Relaxed structures from a DFT study of a Se vacancy near the interface of h-BN on monolayer WSe2

They can include metastable forms and reference structures, such as a clean host or a free molecule. Learned potentials proposed many of the starting structures, and made any amorphous part.

A periodic cell (B84N84Se31W16, charge -2), relaxed in r2SCAN+rVV10:
215
Lattice="13.1978 0 0 0 11.4296 0 0 0 16.7688" pbc="T T T"
Se 10.915 2.733 1.541
Se 12.611 5.631 1.549
Se 9.23 11.285 1.548
Se 12.561 11.297 1.546
Se 7.572 2.717 1.557
Se 4.258 2.799 1.597
Se 1.072 2.867 1.616
Se 5.818 5.536 1.613
Se 9.225 5.581 1.553
Se 4.17 8.3 1.639
Se 0.978 8.357 1.551
Se 7.54 8.405 1.568
Se 10.878 8.435 1.564
Se 2.639 11.299 1.572
Se 5.903 11.267 1.556
W 5.932 1.752 3.229
W 9.247 1.771 3.2
W 12.561 1.786 3.207
W 7.579 4.614 3.228
W 10.907 4.639 3.205
W 9.22 7.486 3.222
W 12.521 7.501 3.25
W 0.99 10.321 3.221
W 4.262 10.312 3.233
W 7.572 10.325 3.211
W 10.893 10.347 3.211
W 2.68 1.774 3.253
W 1.092 4.846 3.259
W 2.462 7.315 3.29
W 5.921 7.429 3.256
W 4.246 4.603 3.374
Se 4.317 2.672 4.947
Se 7.601 2.704 4.875
Se 10.906 2.726 4.853
Se 0.998 2.791 4.859
Se 5.964 5.55 4.937
Se 9.246 5.567 4.873
Se 12.539 5.572 4.901
Se 0.974 8.447 4.928
Se 4.221 8.385 4.878
Se 7.568 8.428 4.891
Se 10.859 8.455 4.894
Se 2.63 11.279 4.891
Se 5.927 11.262 4.881
Se 9.233 11.297 4.863
Se 12.547 11.312 4.87
Se 2.671 5.554 5.071
B 8.84 0.57 8.338
N 10.254 0.843 8.337
B 10.726 2.204 8.334
N 12.14 2.475 8.349
B 8.368 3.019 8.342
N 9.782 3.292 8.346
B 7.425 7.918 8.35
B 11.668 8.734 8.35
B 9.311 9.551 8.337
N 10.725 9.824 8.344
N 8.368 10.639 8.348
B 11.198 11.184 8.347
N 6.012 0.026 8.389
N 12.611 0.026 8.383
B 2.241 0.57 8.357
N 3.655 0.843 8.364
B 6.483 1.386 8.366
B 13.083 1.386 8.359
N 1.299 1.658 8.368
N 7.898 1.658 8.355
B 4.126 2.204 8.364
N 5.541 2.475 8.373
B 1.77 3.019 8.366
N 3.183 3.292 8.388
B 6.011 3.836 8.363
B 12.611 3.836 8.352
N 0.827 4.109 8.376
N 7.426 4.109 8.355
B 3.654 4.653 8.407
B 10.254 4.653 8.359
N 5.068 4.924 8.393
N 11.667 4.924 8.365
B 1.3 5.469 8.397
B 7.897 5.47 8.361
N 9.311 5.741 8.385
B 5.54 6.285 8.375
B 12.14 6.284 8.36
N 0.356 6.557 8.381
N 6.955 6.558 8.367
B 3.184 7.1 8.404
B 9.783 7.101 8.36
N 4.598 7.373 8.391
N 11.197 7.373 8.363
B 0.827 7.918 8.37
N 2.242 8.19 8.384
N 8.841 8.19 8.351
B 5.068 8.733 8.359
N 6.482 9.007 8.36
N 13.081 9.007 8.37
B 2.712 9.55 8.361
N 4.126 9.824 8.362
B 0.355 10.367 8.368
B 6.953 10.367 8.359
N 1.769 10.638 8.369
B 4.598 11.184 8.364
N 2.712 5.741 8.452
B 6.007 0.027 11.63
B 12.606 0.027 11.624
N 2.236 0.572 11.638
N 8.835 0.572 11.615
B 3.65 0.844 11.64
B 10.249 0.844 11.615
N 6.478 1.388 11.629
N 13.077 1.388 11.627
B 1.294 1.66 11.638
B 7.892 1.66 11.622
N 4.122 2.204 11.645
N 10.72 2.204 11.618
B 5.535 2.476 11.639
B 12.135 2.476 11.626
N 1.765 3.021 11.648
N 8.364 3.021 11.622
B 9.778 3.293 11.62
N 6.007 3.837 11.642
N 12.606 3.837 11.634
B 0.822 4.109 11.647
B 7.421 4.109 11.632
N 10.249 4.653 11.623
B 11.663 4.926 11.631
N 7.892 5.47 11.63
B 9.306 5.742 11.625
N 5.536 6.286 11.65
N 12.134 6.286 11.635
B 0.351 6.558 11.646
B 6.949 6.558 11.636
N 9.778 7.103 11.623
B 11.192 7.375 11.627
N 0.822 7.919 11.645
N 7.421 7.919 11.63
B 8.835 8.191 11.623
N 5.064 8.736 11.643
N 11.663 8.736 11.624
B 6.478 9.008 11.633
B 13.077 9.008 11.633
N 2.708 9.552 11.644
N 9.306 9.552 11.617
B 4.122 9.824 11.642
B 10.721 9.824 11.618
N 0.351 10.368 11.63
N 6.95 10.368 11.625
B 1.765 10.64 11.637
B 8.364 10.64 11.619
N 4.593 11.185 11.636
N 11.192 11.185 11.616
B 3.179 3.293 11.653
N 3.65 4.653 11.661
B 5.064 4.926 11.653
N 1.293 5.47 11.657
B 2.707 5.742 11.66
N 3.179 7.103 11.66
B 4.593 7.375 11.652
B 2.236 8.191 11.651
N 12.605 0.021 14.846
N 9.306 5.736 14.849
N 6.006 0.021 14.856
B 2.236 0.564 14.913
B 8.835 0.565 14.883
N 3.65 0.837 14.91
N 10.249 0.838 14.878
B 6.478 1.381 14.885
B 13.077 1.381 14.885
N 1.293 1.652 14.903
N 7.892 1.653 14.876
B 4.121 2.198 14.929
B 10.72 2.199 14.889
N 5.536 2.47 14.908
N 12.135 2.47 14.887
B 1.764 3.014 14.937
B 8.363 3.014 14.893
N 3.177 3.286 14.936
N 9.776 3.287 14.878
B 6.006 3.831 14.921
B 12.606 3.831 14.912
N 0.821 4.104 14.929
N 7.421 4.104 14.899
B 10.248 4.648 14.877
N 5.063 4.918 14.927
N 11.662 4.918 14.891
B 7.893 5.464 14.893
B 5.535 6.279 14.934
B 12.134 6.28 14.908
N 0.351 6.553 14.922
N 6.95 6.552 14.909
B 9.778 7.096 14.877
N 4.593 7.367 14.93
N 11.192 7.368 14.88
B 0.822 7.913 14.926
B 7.421 7.913 14.907
N 2.236 8.185 14.929
N 8.835 8.185 14.886
B 5.063 8.728 14.926
B 11.663 8.729 14.893
N 6.477 9.002 14.897
N 13.076 9.002 14.889
B 2.707 9.545 14.926
B 9.306 9.545 14.89
N 4.121 9.818 14.919
N 10.72 9.819 14.882
B 0.349 10.362 14.883
B 6.948 10.362 14.88
N 1.763 10.633 14.897
N 8.362 10.633 14.874
B 4.593 11.178 14.902
B 11.192 11.179 14.874
B 3.649 4.646 14.955
B 1.293 5.464 14.952
N 2.707 5.736 14.969
B 3.179 7.096 14.955

A periodic cell (B84N84Se31W16, charge -2), relaxed in r2SCAN+rVV10:
215
Lattice="13.1978 0 0 0 11.4296 0 0 0 16.7688" pbc="T T T"
Se 2.504 0.894 1.537
Se 4.198 3.792 1.544
Se 5.765 6.518 1.547
Se 0.82 9.446 1.544
Se 4.151 9.459 1.542
Se 12.36 0.879 1.553
Se 5.858 1.03 1.613
Se 9.046 0.963 1.595
Se 0.814 3.743 1.55
Se 10.606 3.698 1.608
Se 8.959 6.46 1.635
Se 2.468 6.596 1.56
Se 12.329 6.567 1.564
Se 10.69 9.43 1.552
Se 7.426 9.46 1.567
W 2.496 2.801 3.201
W 12.366 2.776 3.224
W 0.81 5.648 3.218
W 4.109 5.66 3.246
W 2.482 8.509 3.206
W 5.777 8.483 3.216
W 9.05 8.473 3.228
W 12.36 8.487 3.208
W 10.72 11.343 3.226
W 0.837 11.362 3.197
W 4.15 11.378 3.203
W 7.467 11.366 3.248
W 5.872 3.009 3.258
W 7.25 5.47 3.282
W 10.711 5.589 3.252
W 9.036 2.769 3.371
Se 9.104 0.834 4.942
Se 2.496 0.887 4.85
Se 12.389 0.865 4.871
Se 5.785 0.951 4.856
Se 0.836 3.73 4.869
Se 4.125 3.734 4.9
Se 10.752 3.712 4.935
Se 9.008 6.545 4.872
Se 2.449 6.617 4.89
Se 5.763 6.606 4.921
Se 12.356 6.591 4.888
Se 7.417 9.44 4.886
Se 10.714 9.424 4.877
Se 0.823 9.458 4.859
Se 4.137 9.473 4.866
Se 7.457 3.714 5.067
B 2.291 0.284 8.331
N 3.705 0.555 8.344
B 13.131 1.1 8.338
N 1.347 1.372 8.343
B 4.177 1.916 8.348
B 12.188 5.998 8.348
N 0.406 6.27 8.348
B 3.233 6.814 8.346
B 0.876 7.631 8.333
N 2.29 7.904 8.343
N 13.131 8.719 8.343
B 2.763 9.264 8.345
B 0.405 10.08 8.333
N 1.82 10.353 8.335
N 12.66 11.168 8.349
B 8.889 0.284 8.36
N 10.304 0.555 8.369
B 6.532 1.1 8.362
N 7.946 1.372 8.384
B 10.774 1.916 8.36
N 5.59 2.189 8.373
N 12.189 2.189 8.354
B 1.819 2.733 8.355
B 8.417 2.733 8.403
N 3.232 3.004 8.359
N 9.831 3.004 8.388
B 6.063 3.549 8.394
B 12.66 3.55 8.361
N 0.876 3.821 8.383
N 7.475 3.821 8.45
B 3.705 4.365 8.355
B 10.303 4.365 8.371
N 5.119 4.638 8.378
N 11.718 4.638 8.367
B 1.348 5.181 8.356
B 7.947 5.18 8.399
N 2.762 5.453 8.357
N 9.361 5.453 8.386
B 5.59 5.998 8.366
N 7.005 6.27 8.379
B 9.831 6.814 8.355
N 4.646 7.087 8.366
N 11.245 7.087 8.357
B 7.475 7.63 8.356
N 8.889 7.904 8.36
B 5.118 8.447 8.363
B 11.716 8.447 8.355
N 6.532 8.719 8.362
B 9.361 9.264 8.361
N 4.176 9.536 8.379
N 10.775 9.536 8.386
B 7.004 10.08 8.351
N 8.418 10.353 8.361
B 4.648 10.896 8.354
B 11.246 10.896 8.361
N 6.062 11.168 8.362
N 2.286 0.286 11.614
N 8.885 0.286 11.641
B 3.7 0.558 11.622
B 10.299 0.558 11.635
N 6.528 1.102 11.644
N 13.127 1.102 11.618
B 1.343 1.374 11.617
B 7.942 1.374 11.649
N 4.171 1.919 11.63
N 10.77 1.919 11.638
B 5.585 2.191 11.643
B 12.184 2.191 11.628
N 1.814 2.735 11.619
B 3.228 3.007 11.627
B 9.827 3.007 11.649
N 12.655 3.551 11.626
B 0.872 3.824 11.621
N 3.7 4.368 11.63
N 10.299 4.368 11.646
B 5.114 4.64 11.642
B 11.713 4.64 11.633
N 1.343 5.184 11.619
B 2.757 5.456 11.623
B 9.356 5.456 11.649
N 5.585 6 11.64
N 12.184 6 11.626
B 0.4 6.273 11.619
B 6.999 6.273 11.647
N 3.228 6.817 11.62
N 9.827 6.817 11.639
B 4.643 7.089 11.628
B 11.241 7.089 11.629
N 0.872 7.633 11.613
N 7.471 7.633 11.64
B 2.286 7.905 11.614
B 8.885 7.905 11.638
N 5.114 8.45 11.625
N 11.713 8.45 11.621
B 6.528 8.722 11.633
B 13.127 8.722 11.615
N 2.757 9.266 11.612
N 9.356 9.266 11.632
B 4.171 9.538 11.619
B 10.77 9.538 11.626
N 0.4 10.083 11.612
N 6.999 10.083 11.634
B 1.814 10.355 11.611
B 8.413 10.355 11.636
N 4.643 10.899 11.623
N 11.241 10.899 11.625
B 6.057 11.171 11.633
B 12.655 11.171 11.618
N 8.413 2.735 11.657
N 6.056 3.551 11.652
B 7.471 3.824 11.656
N 7.942 5.184 11.656
N 0.872 3.819 14.845
N 4.171 9.534 14.841
B 2.286 0.282 14.885
B 8.884 0.281 14.925
N 3.701 0.553 14.883
N 10.3 0.553 14.905
B 6.527 1.097 14.933
B 13.126 1.098 14.889
N 1.342 1.37 14.874
N 7.941 1.37 14.932
B 4.171 1.914 14.908
B 10.77 1.914 14.918
N 5.585 2.187 14.923
N 12.184 2.187 14.893
B 1.814 2.731 14.874
N 3.228 3.002 14.89
N 9.827 3.001 14.926
B 6.056 3.547 14.947
B 12.656 3.548 14.887
B 3.7 4.363 14.905
B 10.299 4.362 14.932
N 5.114 4.636 14.916
N 11.714 4.636 14.904
B 1.344 5.179 14.874
N 2.757 5.451 14.878
N 9.357 5.451 14.929
B 5.585 5.997 14.921
B 12.184 5.996 14.903
N 0.401 6.268 14.883
N 7 6.268 14.925
B 3.228 6.812 14.888
B 9.827 6.812 14.922
N 4.642 7.085 14.884
N 11.241 7.085 14.893
B 0.872 7.629 14.887
B 7.471 7.629 14.922
N 2.286 7.902 14.876
N 8.885 7.902 14.914
B 5.113 8.445 14.879
B 11.711 8.445 14.877
N 6.527 8.716 14.895
N 13.126 8.717 14.873
B 2.758 9.262 14.868
B 9.356 9.262 14.896
N 10.77 9.534 14.852
B 0.401 10.078 14.881
B 6.999 10.078 14.911
N 1.815 10.351 14.872
N 8.414 10.35 14.904
B 4.643 10.894 14.881
B 11.241 10.894 14.882
N 6.057 11.165 14.901
N 12.656 11.166 14.875
B 8.413 2.73 14.953
N 7.471 3.819 14.965
B 7.943 5.179 14.952

A periodic cell (B84N84Se31W16), relaxed in HSE06+D3(BJ):
215
Lattice="13.1978 0 0 0 11.4296 0 0 0 16.7688" pbc="T T T"
Se 8.226 0.131 1.562
Se 11.554 0.126 1.563
Se 1.692 0.216 1.606
Se 4.892 0.213 1.608
Se 0.092 2.986 1.607
Se 6.489 2.987 1.608
Se 9.888 2.981 1.574
Se 1.696 5.759 1.614
Se 4.885 5.765 1.617
Se 8.215 5.822 1.591
Se 11.564 5.827 1.589
Se 0.015 8.692 1.575
Se 3.292 8.723 1.588
Se 6.566 8.694 1.577
Se 9.891 8.688 1.571
W 8.222 2.028 3.216
W 11.558 2.026 3.215
W 9.891 4.882 3.224
W 1.66 7.736 3.229
W 4.923 7.739 3.23
W 8.231 7.743 3.219
W 11.551 7.745 3.22
W 0.006 10.616 3.217
W 6.579 10.617 3.218
W 9.89 10.605 3.208
W 1.749 2.096 3.29
W 4.836 2.093 3.293
W 3.291 4.766 3.298
W 0.022 4.874 3.252
W 6.559 4.874 3.255
W 3.291 10.638 3.251
Se 8.238 0.126 4.857
Se 11.543 0.122 4.856
Se 1.631 0.162 4.89
Se 4.951 0.156 4.892
Se 0.012 2.959 4.889
Se 6.57 2.959 4.893
Se 9.889 2.969 4.859
Se 1.673 5.832 4.897
Se 4.906 5.837 4.898
Se 8.239 5.839 4.874
Se 11.542 5.843 4.874
Se 0.001 8.703 4.863
Se 3.291 8.706 4.879
Se 6.581 8.702 4.864
Se 9.89 8.702 4.859
Se 3.29 2.979 5.028
B 2.516 0.499 8.299
B 9.115 0.499 8.273
N 3.93 0.772 8.307
N 10.528 0.772 8.276
B 0.16 1.316 8.289
B 6.758 1.316 8.287
N 1.574 1.589 8.298
N 8.172 1.589 8.273
B 4.401 2.133 8.331
B 11 2.132 8.294
N 5.815 2.404 8.311
N 12.414 2.404 8.296
B 2.046 2.949 8.322
B 8.644 2.949 8.285
N 10.058 3.221 8.306
B 6.287 3.764 8.3
B 12.886 3.764 8.294
N 1.103 4.037 8.3
N 7.701 4.037 8.279
B 3.931 4.581 8.328
B 10.53 4.581 8.29
N 5.345 4.853 8.309
N 11.944 4.853 8.287
B 1.574 5.398 8.296
B 8.172 5.398 8.276
N 2.988 5.67 8.302
N 9.587 5.67 8.273
B 5.815 6.214 8.29
B 12.415 6.214 8.28
N 0.63 6.487 8.289
N 7.229 6.487 8.283
B 3.459 7.031 8.292
B 10.058 7.03 8.271
N 4.873 7.303 8.284
N 11.472 7.303 8.268
B 1.102 7.847 8.3
B 7.701 7.847 8.291
N 2.516 8.118 8.296
N 9.114 8.118 8.279
B 5.345 8.664 8.291
B 11.944 8.664 8.28
N 0.16 8.936 8.308
N 6.759 8.936 8.307
B 2.988 9.479 8.29
B 9.587 9.479 8.273
N 4.402 9.752 8.282
N 11.001 9.752 8.267
B 0.631 10.296 8.295
B 7.23 10.296 8.291
N 2.046 10.568 8.294
N 8.644 10.567 8.278
B 4.873 11.113 8.289
B 11.472 11.113 8.271
N 6.288 11.385 8.285
N 12.887 11.385 8.278
N 3.459 3.221 8.36
N 2.513 0.498 11.641
N 9.112 0.498 11.623
B 3.927 0.77 11.643
B 10.526 0.77 11.624
N 0.156 1.314 11.635
N 6.755 1.314 11.634
B 1.57 1.586 11.642
B 8.169 1.586 11.629
N 4.399 2.131 11.647
N 10.998 2.131 11.626
B 5.812 2.403 11.641
B 12.411 2.403 11.632
N 2.042 2.947 11.648
N 8.64 2.947 11.628
B 3.456 3.219 11.648
B 10.055 3.219 11.627
N 6.284 3.764 11.64
N 12.883 3.764 11.635
B 1.099 4.036 11.643
B 7.698 4.036 11.632
N 3.927 4.58 11.648
N 10.526 4.58 11.626
B 5.341 4.852 11.642
B 11.94 4.852 11.63
N 1.57 5.396 11.642
N 8.169 5.396 11.628
B 2.985 5.668 11.644
B 9.583 5.668 11.625
N 5.813 6.213 11.637
N 12.412 6.213 11.629
B 0.628 6.485 11.634
B 7.227 6.485 11.63
N 3.456 7.029 11.639
N 10.055 7.029 11.622
B 4.87 7.301 11.636
B 11.469 7.301 11.624
N 1.099 7.845 11.632
N 7.698 7.845 11.625
B 2.513 8.118 11.636
B 9.112 8.118 11.622
N 5.341 8.662 11.632
N 11.94 8.662 11.623
B 0.156 8.934 11.628
B 6.755 8.934 11.628
N 2.985 9.478 11.635
N 9.583 9.478 11.62
B 4.399 9.75 11.635
B 10.997 9.75 11.622
N 0.628 10.295 11.63
N 7.227 10.295 11.627
B 2.042 10.567 11.636
B 8.641 10.567 11.623
N 4.87 11.111 11.637
N 11.469 11.111 11.623
B 6.284 11.383 11.633
B 12.883 11.383 11.629
N 10.054 3.211 14.931
B 7.697 7.837 14.946
N 9.11 8.108 14.948
N 0.156 8.926 14.933
N 6.755 8.926 14.933
B 2.512 0.489 14.994
B 9.111 0.489 14.959
N 3.925 0.761 14.995
N 10.524 0.762 14.956
B 0.155 1.306 14.982
B 6.754 1.306 14.979
N 1.569 1.578 15.004
N 8.169 1.579 14.971
B 4.397 2.122 15.008
B 10.996 2.123 14.95
N 5.811 2.393 14.987
N 12.41 2.394 14.971
B 2.041 2.939 15.019
B 8.641 2.939 14.96
N 3.455 3.211 15.033
B 6.283 3.754 14.989
B 12.882 3.755 14.981
N 1.098 4.028 15.006
N 7.698 4.027 14.979
B 3.927 4.571 15.015
B 10.526 4.571 14.953
N 5.341 4.842 14.995
N 11.94 4.843 14.965
B 1.57 5.388 15.002
B 8.169 5.388 14.973
N 2.985 5.66 15.006
N 9.583 5.66 14.967
B 5.812 6.204 14.984
B 12.41 6.204 14.974
N 0.626 6.477 14.98
N 7.225 6.477 14.967
B 3.455 7.021 14.989
B 10.054 7.021 14.963
N 4.869 7.293 14.99
N 11.468 7.293 14.969
B 1.097 7.837 14.959
N 2.511 8.108 14.969
B 5.341 8.654 14.967
B 11.94 8.654 14.954
B 2.984 9.469 14.974
B 9.583 9.469 14.953
N 4.398 9.742 14.979
N 10.997 9.742 14.96
B 0.627 10.286 14.957
B 7.226 10.286 14.951
N 2.041 10.557 14.973
N 8.64 10.557 14.95
B 4.869 11.103 14.985
B 11.468 11.103 14.963
N 6.284 11.374 14.978
N 12.883 11.375 14.969

A periodic cell (B84N84Se31W16, charge -1, net moment 1 μB), relaxed in HSE06+D3(BJ):
215
Lattice="13.1978 0 0 0 11.4296 0 0 0 16.7688" pbc="T T T"
Se 8.375 0.12 1.565
Se 11.706 0.123 1.556
Se 1.86 0.217 1.6
Se 5.048 0.17 1.592
Se 6.63 2.947 1.619
Se 0.247 2.995 1.593
Se 10.04 2.974 1.567
Se 5 5.746 1.629
Se 1.814 5.764 1.592
Se 8.357 5.808 1.581
Se 11.704 5.826 1.583
Se 0.166 8.691 1.57
Se 3.439 8.7 1.589
Se 6.715 8.674 1.574
Se 10.038 8.68 1.563
W 8.381 2.017 3.217
W 11.714 2.023 3.205
W 0.157 4.884 3.248
W 6.708 4.858 3.241
W 10.036 4.877 3.216
W 1.798 7.725 3.227
W 5.072 7.724 3.232
W 8.383 7.727 3.211
W 11.697 7.743 3.212
W 0.16 10.617 3.206
W 3.451 10.612 3.247
W 6.73 10.592 3.219
W 10.043 10.595 3.201
W 5.012 1.995 3.318
W 1.929 2.123 3.26
W 3.361 4.793 3.313
Se 11.698 0.12 4.843
Se 5.107 0.092 4.915
Se 8.395 0.114 4.852
Se 1.791 0.171 4.865
Se 0.175 2.953 4.869
Se 6.74 2.957 4.892
Se 10.051 2.964 4.851
Se 1.784 5.847 4.917
Se 5.063 5.821 4.89
Se 8.379 5.823 4.863
Se 11.678 5.843 4.869
Se 0.148 8.709 4.855
Se 3.437 8.688 4.877
Se 6.737 8.677 4.861
Se 10.038 8.692 4.851
Se 3.468 2.974 5.014
B 2.473 0.505 8.292
B 9.071 0.505 8.269
N 3.886 0.778 8.304
N 10.485 0.778 8.269
B 0.117 1.322 8.279
B 6.715 1.322 8.288
N 1.53 1.595 8.294
N 8.129 1.594 8.277
B 4.357 2.139 8.324
B 10.956 2.139 8.283
N 5.771 2.41 8.31
N 12.37 2.41 8.285
B 2.003 2.955 8.316
B 8.601 2.955 8.285
N 10.014 3.227 8.306
B 6.244 3.77 8.299
B 12.843 3.77 8.286
N 1.059 4.043 8.3
N 7.658 4.044 8.287
B 3.887 4.587 8.329
B 10.486 4.587 8.289
N 5.301 4.858 8.315
N 11.9 4.858 8.289
B 1.531 5.404 8.294
B 8.129 5.404 8.275
N 2.945 5.676 8.31
N 9.544 5.676 8.279
B 5.772 6.219 8.287
B 12.371 6.22 8.276
N 0.587 6.492 8.289
N 7.185 6.492 8.281
B 3.416 7.036 8.291
B 10.014 7.036 8.267
N 4.83 7.309 8.288
N 11.429 7.309 8.269
B 1.058 7.853 8.295
B 7.657 7.853 8.286
N 2.472 8.124 8.294
N 9.071 8.124 8.275
B 5.301 8.67 8.292
B 11.9 8.67 8.277
N 0.116 8.942 8.309
N 6.715 8.942 8.312
B 2.944 9.485 8.287
B 9.543 9.485 8.269
N 4.359 9.758 8.289
N 10.958 9.758 8.267
B 0.588 10.302 8.292
B 7.187 10.302 8.296
N 2.002 10.573 8.295
N 8.601 10.573 8.283
B 4.83 11.119 8.29
B 11.429 11.119 8.264
N 6.245 11.391 8.297
N 12.844 11.391 8.278
N 3.415 3.227 8.363
N 2.471 0.502 11.636
N 9.07 0.502 11.619
B 3.885 0.774 11.639
B 10.484 0.774 11.618
N 0.114 1.319 11.628
N 6.713 1.319 11.631
B 1.528 1.591 11.636
B 8.127 1.591 11.625
N 4.356 2.135 11.644
N 10.956 2.135 11.62
B 5.771 2.407 11.638
B 12.37 2.407 11.625
N 2 2.951 11.642
N 8.598 2.951 11.624
B 3.414 3.224 11.643
B 10.013 3.224 11.621
N 6.242 3.768 11.636
N 12.841 3.768 11.629
B 1.057 4.04 11.636
B 7.656 4.04 11.628
N 3.885 4.584 11.644
N 10.484 4.584 11.62
B 5.299 4.856 11.639
B 11.898 4.856 11.623
N 1.528 5.401 11.636
N 8.127 5.401 11.624
B 2.942 5.673 11.639
B 9.541 5.673 11.62
N 5.771 6.217 11.633
N 12.37 6.217 11.622
B 0.586 6.489 11.628
B 7.185 6.489 11.626
N 3.414 7.033 11.635
N 10.013 7.033 11.617
B 4.828 7.306 11.633
B 11.427 7.306 11.618
N 1.057 7.85 11.626
N 7.656 7.85 11.621
B 2.471 8.122 11.631
B 9.07 8.122 11.617
N 5.299 8.666 11.629
N 11.898 8.666 11.616
B 0.114 8.938 11.622
B 6.713 8.938 11.625
N 2.942 9.483 11.63
N 9.541 9.483 11.615
B 4.356 9.755 11.632
B 10.955 9.755 11.615
N 0.586 10.299 11.624
N 7.185 10.299 11.623
B 2 10.571 11.63
B 8.599 10.571 11.619
N 4.828 11.115 11.634
N 11.427 11.115 11.617
B 6.242 11.388 11.63
B 12.841 11.388 11.623
N 10.485 0.766 14.949
B 10.956 2.127 14.945
N 10.014 3.215 14.919
B 10.486 4.575 14.94
N 11.9 4.846 14.948
B 7.657 7.841 14.945
N 9.071 8.112 14.943
B 11.901 8.658 14.943
N 0.116 8.93 14.918
N 6.715 8.93 14.922
B 9.543 9.473 14.947
N 10.958 9.746 14.946
B 0.588 10.289 14.944
B 7.186 10.29 14.942
N 8.601 10.561 14.938
B 2.472 0.493 14.99
B 9.071 0.493 14.955
N 3.886 0.765 14.993
B 0.116 1.31 14.973
B 6.715 1.31 14.975
N 1.53 1.582 14.992
N 8.129 1.582 14.962
B 4.358 2.126 15.008
N 5.772 2.397 14.983
N 12.37 2.398 14.962
B 2.002 2.943 15.011
B 8.601 2.943 14.954
N 3.415 3.215 15.024
B 6.244 3.758 14.987
B 12.843 3.759 14.971
N 1.059 4.032 14.989
N 7.658 4.031 14.97
B 3.888 4.575 15.006
N 5.302 4.846 14.985
B 1.531 5.392 14.99
B 8.129 5.392 14.968
N 2.946 5.664 14.988
N 9.544 5.664 14.951
B 5.772 6.207 14.982
B 12.371 6.208 14.963
N 0.587 6.481 14.966
N 7.186 6.481 14.963
B 3.416 7.024 14.982
B 10.014 7.024 14.955
N 4.83 7.297 14.979
N 11.428 7.297 14.955
B 1.058 7.841 14.952
N 2.472 8.112 14.962
B 5.301 8.658 14.96
B 2.944 9.473 14.969
N 4.359 9.746 14.968
N 2.002 10.561 14.96
B 4.83 11.107 14.982
B 11.429 11.107 14.954
N 6.245 11.378 14.963
N 12.844 11.379 14.95
